Relaxed point defects in Sc3TiN4 (Cmmm)

Each is one defect in a periodic cell, named by the atoms that it adds and removes. Nearby atoms may have rearranged, and its site needn't be the most stable one. Unless it was free, the lattice is the bulk crystal's, which may come from another functional.

One interstitial Zn atom (N32Sc24Ti8Zn), relaxed in r2SCAN with the lattice free:
65
Lattice="-6.3305 0 -6.3167 0 -8.895 6.3167 0 -17.7901 25.2668" pbc="T T T"
N -4.823 -4.48 -1.587
Sc -4.999 -2.409 -1.587
Sc -4.775 -6.621 1.521
Sc -1.581 -2.249 1.578
N -3.165 -6.751 3.083
Ti -0.058 -4.496 3.136
N -0.043 -2.292 3.139
Sc -3.165 -4.467 3.155
Zn -3.165 -9.808 4.73
N -4.836 -8.888 4.73
Sc -4.756 -6.71 4.73
Sc -1.574 -6.71 4.73
N -1.546 -4.483 4.73
N -3.165 -11.056 6.312
N -0.018 -6.623 6.306
Ti -0.058 -4.496 6.324
N -3.165 -6.751 6.377
Ti -3.165 -8.711 6.771
N -4.804 -13.341 7.879
Sc -4.75 -11.144 7.895
N -1.63 -8.873 7.941
N -6.312 -15.518 9.47
Ti -6.272 -13.391 9.452
N -6.288 -11.187 9.456
N -3.165 -11.082 9.469
Sc -0.041 -8.893 9.484
N -4.784 -13.378 11.047
Sc -4.696 -11.153 11.047
Sc -1.634 -11.153 11.047
N -6.312 -15.518 12.623
Ti -6.272 -13.391 12.641
Sc -3.165 -13.362 12.621
N -0.043 -11.187 12.638
N -1.526 -13.341 14.214
Sc -1.581 -11.144 14.198
N -4.7 -17.768 14.258
Sc -4.775 -15.516 14.256
Sc -1.556 -15.516 14.256
Sc -6.29 -17.789 15.8
N -3.165 -15.598 15.817
Sc -3.165 -13.347 15.786
Ti -3.165 -17.757 15.907
N -4.697 -17.796 17.363
N -1.633 -17.796 17.363
Sc -1.578 -15.541 17.363
N -1.507 -13.375 17.363
Ti -3.165 -17.758 18.82
N -3.165 -19.977 18.941
Sc -6.29 -17.789 18.926
Sc -0.041 -17.789 18.926
N -3.165 -15.598 18.91
N -6.288 -20.082 18.954
N -4.804 -22.236 20.531
Sc -4.75 -20.039 20.515
N -4.7 -17.768 20.469
N -1.63 -17.768 20.469
Sc -1.556 -15.516 20.471
Ti -3.165 -17.606 21.639
N -3.165 -19.951 22.098
Sc -4.753 -24.436 23.68
Sc -1.331 -20.199 23.68
N -1.494 -17.783 23.68
Sc -3.165 -22.242 25.258
N -1.526 -22.236 26.83
N -0.018 -24.413 28.42
